Relaxed surfaces of In2Ba2YO3 (P4/nmm)

Miller indices refer to the conventional cell with roughly a = 4.5 Å, c = 17.3 Å. A slab's termination, or an adsorbate's site, needn't be the most stable one. Unless it was free, the lattice is the bulk crystal's, which may come from another functional.

A (001) slab with Ba6Y4O12 beyond the crystal's formula (Ba14In8O24Y8), relaxed in r2SCAN:
54
Lattice="4.4122 0 0 0 8.8244 0 0 0 44.6878" pbc="T T F"
Ba 1.103 3.299 7.906
O 3.309 3.296 8.994
O 1.103 1.297 9.48
O 1.103 5.283 9.507
Y 3.309 1.072 9.817
Y 3.309 5.509 9.837
O 3.309 7.704 10.085
Ba 1.103 7.699 11.512
Ba 1.103 3.282 11.694
O 3.309 1.479 11.893
O 3.309 5.144 11.925
O 1.103 7.973 14.079
O 1.103 3.383 14.221
Ba 3.309 1.062 14.367
Ba 3.309 5.314 14.426
Y 1.103 7.735 16.207
Y 1.103 3.285 16.352
O 3.309 3.314 16.648
O 1.103 5.528 16.569
O 3.309 7.724 16.589
O 1.103 1.089 16.7
Ba 3.309 1.067 18.249
Ba 3.309 5.556 18.2
In 1.103 3.353 20.197
In 1.103 7.679 20.241
In 1.103 1.11 22.308
In 3.309 3.316 22.307
In 1.103 5.509 22.38
In 3.309 7.715 22.38
In 3.309 1.145 24.447
In 3.309 5.471 24.491
Ba 1.103 7.757 26.438
Ba 1.103 3.268 26.488
O 1.103 5.51 28.04
O 3.309 7.736 27.988
O 1.103 1.1 28.099
O 3.309 3.296 28.118
Y 3.309 5.539 28.336
Y 3.309 1.089 28.481
Ba 1.103 3.511 30.261
Ba 1.103 7.763 30.321
O 3.309 5.441 30.467
O 3.309 0.851 30.609
O 1.103 3.681 32.763
O 1.103 7.346 32.795
Ba 3.309 5.543 32.994
Ba 3.309 1.126 33.176
O 1.103 1.12 34.603
Y 1.103 3.315 34.851
Y 1.103 7.752 34.871
O 3.309 3.541 35.18
O 3.309 7.528 35.208
O 1.103 5.528 35.694
Ba 3.309 5.526 36.782

A (001) slab with Ba2O2 beyond the crystal's formula (Ba6In4O8Y2), relaxed in r2SCAN:
20
Lattice="4.4122 0 0 0 4.4122 0 0 0 37.1027" pbc="T T F"
Ba 1.44 1.098 8.067
O 2.767 3.303 8.304
O 0.93 1.098 10.435
Ba 3.399 3.303 10.71
Y 1.101 1.098 12.588
O 3.304 1.098 12.907
O 1.116 3.304 12.908
Ba 3.305 3.305 14.529
In 1.101 1.101 16.454
In 3.309 1.103 18.552
In 1.103 3.309 18.551
In 3.311 3.311 20.649
Ba 1.107 1.107 22.574
O 3.296 1.108 24.195
O 1.108 3.314 24.196
Y 3.311 3.314 24.514
Ba 1.014 1.109 26.393
O 3.482 3.314 26.668
O 1.645 1.109 28.799
Ba 2.972 3.314 29.035

A (001) slab with Ba4Y2O6 beyond the crystal's formula (Ba8In4O12Y4), relaxed in r2SCAN:
28
Lattice="4.4122 0 0 0 4.4122 0 0 0 44.6878" pbc="T T F"
Ba 1.103 1.103 8.081
O 3.309 1.103 9.608
O 1.103 3.309 9.608
Y 3.309 3.309 10.062
Ba 1.103 1.103 12.003
O 3.309 3.309 12.18
O 1.103 1.103 14.39
Ba 3.309 3.309 14.809
Y 1.103 1.103 16.576
O 3.309 1.103 16.787
O 1.103 3.309 16.787
Ba 3.309 3.309 18.562
In 1.103 1.103 20.312
In 3.309 1.103 22.344
In 1.103 3.309 22.344
In 3.309 3.309 24.375
Ba 1.103 1.103 26.125
O 3.309 1.103 27.9
O 1.103 3.309 27.9
Y 3.309 3.309 28.111
Ba 1.103 1.103 29.879
O 3.309 3.309 30.298
O 1.103 1.103 32.508
Ba 3.309 3.309 32.685
Y 1.103 1.103 34.626
O 3.309 1.103 35.079
O 1.103 3.309 35.079
Ba 3.309 3.309 36.607

A (001) slab with Ba2In8 beyond the crystal's formula (Ba10In16O12Y4), relaxed in r2SCAN:
42
Lattice="4.4122 0 0 0 8.8244 0 0 0 42.4032" pbc="T T F"
Ba 3.309 1.101 9.03
In 1.103 3.851 9.683
In 1.103 7.153 9.655
In 1.103 1.101 11.925
In 3.309 7.651 11.909
In 3.309 3.372 11.954
In 1.103 5.515 12.224
In 3.309 1.078 14.008
In 3.309 5.545 14.161
Ba 1.103 3.291 15.988
Ba 1.103 7.745 16.019
O 1.103 1.104 17.641
O 3.309 3.305 17.593
O 1.103 5.522 17.64
O 3.309 7.729 17.683
Y 3.309 5.505 17.942
Y 3.309 1.115 17.987
Ba 1.103 3.315 19.811
Ba 1.103 7.678 19.784
O 3.309 1.188 20.126
O 3.309 5.49 20.093
O 1.103 3.335 22.31
O 1.103 7.637 22.277
Ba 3.309 1.146 22.619
Ba 3.309 5.509 22.592
Y 1.103 7.709 24.416
Y 1.103 3.319 24.461
O 1.103 1.095 24.72
O 3.309 3.303 24.763
O 1.103 5.519 24.811
O 3.309 7.72 24.762
Ba 3.309 1.08 26.384
Ba 3.309 5.534 26.415
In 1.103 3.28 28.242
In 1.103 7.746 28.395
In 3.309 3.31 30.179
In 1.103 5.452 30.449
In 1.103 1.173 30.494
In 3.309 7.723 30.478
In 3.309 1.671 32.748
In 3.309 4.973 32.72
Ba 1.103 7.724 33.373

A (001) slab with In4 beyond the crystal's formula (Ba4In8O6Y2), relaxed in r2SCAN:
20
Lattice="4.4122 0 0 0 4.4122 0 0 0 38.5245" pbc="T T F"
In 1.103 1.103 7.606
In 3.309 1.103 9.959
In 1.103 3.309 9.959
In 3.309 3.309 12.102
Ba 1.103 1.103 14.06
O 3.309 1.103 15.7
O 1.103 3.309 15.7
Y 3.309 3.309 16.027
Ba 1.103 1.103 17.857
O 3.309 3.309 18.172
O 1.103 1.103 20.353
Ba 3.309 3.309 20.667
Y 1.103 1.103 22.497
O 3.309 1.103 22.825
O 1.103 3.309 22.825
Ba 3.309 3.309 24.465
In 1.103 1.103 26.423
In 3.309 1.103 28.565
In 1.103 3.309 28.565
In 3.309 3.309 30.919

A (001) slab with Ba2In8O2 beyond the crystal's formula (Ba10In16O14Y4), relaxed in r2SCAN:
44
Lattice="4.4122 0 0 0 8.8244 0 0 0 45.6683" pbc="T T F"
O 1.103 8.207 10.111
Ba 3.309 0.544 10.252
In 1.103 3.636 11.129
In 1.103 6.853 11.65
In 3.309 3.124 13.289
In 1.103 1.018 13.604
In 3.309 7.622 13.642
In 1.103 5.048 13.957
In 3.309 1.139 15.654
In 3.309 5.537 15.74
Ba 1.103 7.742 17.622
Ba 1.103 3.301 17.651
O 1.103 1.103 19.277
O 3.309 3.311 19.278
O 1.103 5.524 19.273
O 3.309 7.728 19.259
Y 3.309 1.104 19.606
Y 3.309 5.522 19.588
Ba 1.103 3.316 21.432
Ba 1.103 7.719 21.427
O 3.309 1.101 21.746
O 3.309 5.521 21.738
O 1.103 3.303 23.93
O 1.103 7.723 23.922
Ba 3.309 1.106 24.242
Ba 3.309 5.508 24.236
Y 1.103 3.302 26.08
Y 1.103 7.72 26.063
O 1.103 1.096 26.409
O 3.309 3.301 26.395
O 1.103 5.514 26.39
O 3.309 7.722 26.391
Ba 3.309 1.082 28.047
Ba 3.309 5.523 28.018
In 1.103 3.287 29.928
In 1.103 7.686 30.014
In 3.309 3.776 31.711
In 1.103 1.203 32.027
In 3.309 7.806 32.064
In 1.103 5.7 32.38
In 3.309 1.972 34.018
In 3.309 5.188 34.54
Ba 1.103 8.281 35.417
O 3.309 0.618 35.557
